Relaxed surfaces of TiSc3N4 (R-3m)

Miller indices refer to the conventional cell with roughly a = 3.1 Å, c = 30.6 Å. A slab's termination, or an adsorbate's site, needn't be the most stable one. Unless it was free, the lattice is the bulk crystal's, which may come from another functional.

A (01-18) slab (20 N, 15 Sc and 5 Ti atoms), relaxed in r2SCAN+rVV10:
40
Lattice="3.1153 0 0 0 12.5006 0 0 0 23.8376" pbc="T T F"
Sc 1.558 1.614 7.492
N 0 3.212 7.487
N 0 9.253 7.54
Sc 1.558 10.934 7.506
N 0 12.497 7.455
Sc 1.558 4.762 7.569
N 0 6.373 7.62
Ti 1.558 7.81 7.749
Sc 0 0.051 9.679
N 1.558 1.627 9.657
Sc 0 3.199 9.718
N 1.558 4.798 9.737
N 1.558 7.779 9.696
Sc 0 9.41 9.745
N 1.558 10.955 9.663
Ti 0 6.245 9.793
N 0 0.068 11.903
Sc 1.558 1.649 11.906
N 0 3.243 11.943
Ti 1.558 4.737 11.919
N 0 6.231 11.895
Sc 1.558 7.825 11.932
N 0 9.406 11.935
Sc 1.558 10.987 11.919
Ti 0 3.229 14.045
Sc 0 0.064 14.092
N 1.558 1.695 14.141
N 1.558 4.675 14.1
Sc 0 6.274 14.12
N 1.558 7.847 14.181
Sc 0 9.423 14.159
N 1.558 11.019 14.175
Ti 1.558 1.664 16.089
N 0 3.1 16.217
N 0 0.221 16.297
Sc 1.558 4.712 16.269
Sc 1.558 7.859 16.346
Sc 1.558 11.04 16.331
N 0 6.262 16.351
N 0 9.477 16.382

A (0 1 -1 11) slab (24 N, 18 Sc and 6 Ti atoms), relaxed in r2SCAN+rVV10 with the first 18 atoms held:
48
Lattice="3.1153 0 0 1.5577 14.2255 0 0 0 26.2496" pbc="T T F"
N 1.558 11.163 11.044
Sc 3.115 12.749 11.328
N 3.115 0.073 11.575
Sc 1.558 1.639 11.839
N 3.115 3.204 12.103
Sc 1.558 4.754 12.351
N 3.115 6.34 12.634
Ti 1.558 7.813 12.809
N 3.115 9.287 12.983
Sc 1.558 10.873 13.266
N 3.115 12.422 13.514
Sc 1.558 13.988 13.778
N 1.558 1.328 14.042
Sc 3.115 2.878 14.29
N 1.558 4.463 14.573
Ti 3.115 5.937 14.747
N 1.558 7.411 14.922
Sc 3.115 8.997 15.205
Sc 1.558 2.56 7.468
N 3.115 3.908 7.655
Sc 1.558 5.545 8.007
N 3.115 7.014 8.209
Sc 1.558 8.55 8.531
N 3.115 10.089 8.784
Ti 1.558 11.473 9.124
N 3.115 12.94 9.165
Sc 3.115 0.281 9.348
N 1.558 1.952 9.483
Sc 3.115 3.531 9.911
N 1.558 5.097 10.117
Sc 3.115 6.65 10.437
N 1.558 8.214 10.673
Ti 3.115 9.636 10.924
N 1.558 10.532 15.496
Sc 3.115 12.087 15.729
N 1.558 13.66 15.999
Sc 1.558 0.96 16.187
N 3.115 2.591 16.486
Ti 1.558 4.145 16.796
N 3.115 5.576 16.813
Sc 1.558 7.152 17.117
N 3.115 8.64 17.399
Sc 1.558 10.225 17.654
N 3.115 11.768 17.923
Sc 1.558 13.35 18.153
N 1.558 0.693 18.354
Ti 3.115 2.269 18.41
N 1.558 3.452 18.578

A (0 1 -1 11) slab (48 N, 36 Sc and 12 Ti atoms), relaxed in r2SCAN+rVV10:
96
Lattice="6.2306 0 0 1.5577 14.2255 0 0 0 26.5328" pbc="T T F"
Ti 6.229 0.406 7.526
N 1.387 1.575 7.647
N 4.842 1.576 7.647
Sc 3.115 3.094 7.887
Sc 6.231 3.234 7.948
N 1.584 4.672 8.125
N 4.646 4.672 8.126
Sc 3.116 6.226 8.418
Sc 6.23 6.266 8.429
N 1.554 7.799 8.667
N 4.676 7.799 8.659
Sc 3.107 9.301 8.984
Sc 6.239 9.31 8.989
N 1.559 10.869 9.26
N 4.672 10.882 9.272
N 1.556 13.805 9.381
Ti 3.178 12.241 9.617
Ti 6.166 12.246 9.618
N 4.674 13.669 9.691
Sc 1.594 1.144 9.81
Sc 4.638 1.145 9.812
N 3.115 2.709 9.991
N 6.23 2.765 10.071
Sc 1.559 4.316 10.334
Sc 4.671 4.316 10.328
N 3.114 5.884 10.559
N 6.231 5.887 10.554
Sc 1.559 7.426 10.868
Sc 4.672 7.423 10.865
N 3.113 9 11.131
N 6.233 9.001 11.133
Ti 1.558 10.43 11.406
Ti 4.672 10.416 11.416
N 3.106 11.946 11.548
N 6.24 11.947 11.546
Sc 1.559 13.552 11.838
Sc 4.671 13.556 11.867
N 1.553 0.853 12.02
N 4.678 0.854 12.028
Sc 3.111 2.419 12.276
Sc 6.235 2.418 12.251
N 1.563 3.98 12.523
N 4.667 3.988 12.507
Sc 3.116 5.543 12.773
Sc 6.23 5.546 12.776
N 4.673 7.118 13.049
N 1.558 7.118 13.065
Ti 3.12 8.594 13.268
Ti 6.226 8.6 13.265
N 1.557 10.076 13.468
N 4.673 10.076 13.484
Sc 3.116 11.648 13.757
Sc 6.23 11.651 13.759
N 1.552 13.215 14.009
N 4.679 13.206 14.026
Sc 4.678 0.549 14.257
Sc 1.553 0.55 14.282
N 3.11 2.114 14.505
N 6.235 2.116 14.512
Sc 1.556 3.642 14.694
Sc 4.675 3.638 14.666
N 3.106 5.247 14.987
N 6.24 5.248 14.985
Ti 1.557 6.764 15.127
Ti 4.674 6.778 15.117
N 3.113 8.193 15.4
N 6.233 8.194 15.402
Sc 1.556 9.768 15.665
Sc 4.674 9.771 15.667
N 3.115 11.307 15.979
N 6.232 11.31 15.974
Sc 1.556 12.879 16.199
Sc 4.675 12.878 16.205
N 1.558 0.204 16.462
N 4.674 0.26 16.542
Sc 3.151 1.823 16.721
Sc 6.195 1.825 16.723
N 4.672 3.525 16.842
Ti 3.18 4.948 16.915
Ti 6.168 4.953 16.916
N 1.559 3.389 17.152
N 1.557 6.325 17.272
N 4.674 6.312 17.261
Sc 3.107 7.884 17.544
Sc 6.239 7.893 17.549
N 1.561 9.395 17.866
N 4.67 9.395 17.874
Sc 3.116 10.928 18.104
Sc 6.23 10.968 18.115
N 1.531 12.522 18.408
N 4.7 12.522 18.407
Sc 3.115 13.96 18.585
Sc 6.231 14.1 18.646
N 0.171 1.394 18.886
N 2.946 1.393 18.886
Ti 1.56 2.562 19.007

A (01-15) slab (40 N, 30 Sc and 10 Ti atoms), relaxed in r2SCAN+rVV10:
80
Lattice="6.2306 0 0 1.5577 11.168 0 0 0 27.248" pbc="T T F"
Sc 4.672 2.37 7.317
N 3.232 1.078 7.7
N 6.114 1.079 7.701
Sc 3.115 10.943 8.015
Sc 6.231 10.738 8.116
N 1.582 9.228 8.458
N 4.65 9.228 8.46
Ti 3.118 7.933 8.935
Ti 6.225 7.858 8.966
N 1.547 6.465 9.092
N 4.683 6.476 9.102
N 4.672 3.339 9.247
Sc 3.09 4.947 9.364
Sc 6.256 4.926 9.372
N 1.559 3.429 9.629
Sc 3.079 1.82 9.781
Sc 6.267 1.816 9.781
N 1.558 0.245 10.127
N 4.673 0.196 10.199
Sc 1.561 9.898 10.575
Sc 4.669 9.896 10.577
N 3.113 8.278 10.851
N 6.232 8.268 10.859
Ti 1.559 6.794 11.272
Ti 4.67 6.782 11.26
N 3.124 5.359 11.477
N 6.221 5.355 11.483
Sc 1.559 3.781 11.769
Sc 4.672 3.794 11.81
N 3.127 2.253 12.026
N 6.219 2.253 12.027
Sc 1.556 0.719 12.376
Sc 4.674 0.719 12.356
N 1.564 10.316 12.698
N 4.667 10.315 12.707
Sc 3.115 8.776 13.027
Sc 6.23 8.774 13.025
N 1.558 7.203 13.316
N 4.673 7.196 13.3
Ti 3.115 5.737 13.624
Ti 6.231 5.737 13.624
N 1.557 4.278 13.948
N 4.673 4.27 13.932
Sc 3.115 2.697 14.221
Sc 6.231 2.7 14.223
N 1.564 1.158 14.541
N 4.667 1.157 14.55
Sc 1.556 10.754 14.892
Sc 4.674 10.755 14.872
N 3.104 9.22 15.222
N 6.242 9.221 15.221
Sc 1.558 7.679 15.438
Sc 4.672 7.692 15.479
N 3.106 6.114 15.771
N 6.24 6.118 15.765
Ti 1.56 4.691 15.988
Ti 4.672 4.679 15.976
N 3.117 3.195 16.397
N 6.229 3.205 16.389
Sc 1.562 1.577 16.671
Sc 4.669 1.576 16.673
N 6.231 0.109 17.049
N 3.115 0.06 17.121
Sc 3.152 9.653 17.467
Sc 6.194 9.657 17.467
N 4.671 8.044 17.619
Sc 3.141 6.526 17.884
Sc 6.205 6.547 17.876
N 1.558 8.134 18.001
N 1.547 4.997 18.146
N 4.684 5.008 18.156
Ti 3.113 3.54 18.313
Ti 6.236 3.615 18.282
N 1.581 2.245 18.788
N 4.648 2.245 18.79
Sc 6.23 0.735 19.132
Sc 3.116 0.53 19.233
N 2.999 10.395 19.548
N 6.347 10.395 19.547
Sc 1.558 9.103 19.931

A (0 1 -1 14) slab (28 N, 21 Sc and 7 Ti atoms), relaxed in r2SCAN+rVV10:
56
Lattice="3.1153 0 0 0 16.218 0 0 0 26.8644" pbc="T T F"
Sc 0 14.784 7.46
N 1.558 16.095 7.8
N 0 8.067 8.274
Sc 0 1.468 8.36
Ti 1.558 9.195 8.566
N 1.558 2.895 8.764
N 0 10.765 8.787
Sc 1.558 12.222 9.073
Sc 0 4.371 9.28
N 0 13.928 9.365
N 1.558 5.828 9.784
Ti 0 7.219 10.007
Sc 1.558 15.442 9.988
N 0 0.763 10.389
N 1.558 8.708 10.467
Sc 1.558 2.266 10.92
Sc 0 10.277 10.928
N 1.558 11.802 11.235
N 0 3.786 11.374
Sc 0 13.319 11.67
Ti 1.558 5.204 11.813
N 1.558 14.846 12.082
N 0 6.634 12.158
Sc 0 0.149 12.549
Sc 1.558 8.16 12.62
N 1.558 1.669 13.041
N 0 9.687 13.038
Ti 0 3.113 13.432
Sc 1.558 11.222 13.432
N 1.558 4.558 13.824
N 0 12.757 13.826
Sc 1.558 14.284 14.244
Sc 0 6.078 14.315
N 0 15.811 14.706
N 1.558 7.598 14.783
Ti 1.558 1.022 15.051
Sc 0 9.126 15.194
N 0 2.44 15.49
N 1.558 10.642 15.63
Sc 1.558 3.961 15.945
Sc 0 12.167 15.937
N 1.558 13.736 16.397
N 0 5.463 16.475
Sc 1.558 7.002 16.876
Ti 0 15.225 16.857
N 1.558 0.398 17.08
N 0 8.516 17.499
Sc 0 1.855 17.584
Sc 1.558 10.222 17.792
N 1.558 3.331 18.101
N 0 11.68 18.077
Ti 1.558 13.249 18.298
Sc 0 4.758 18.504
N 0 14.377 18.591
N 1.558 6.35 19.065
Sc 0 7.661 19.405
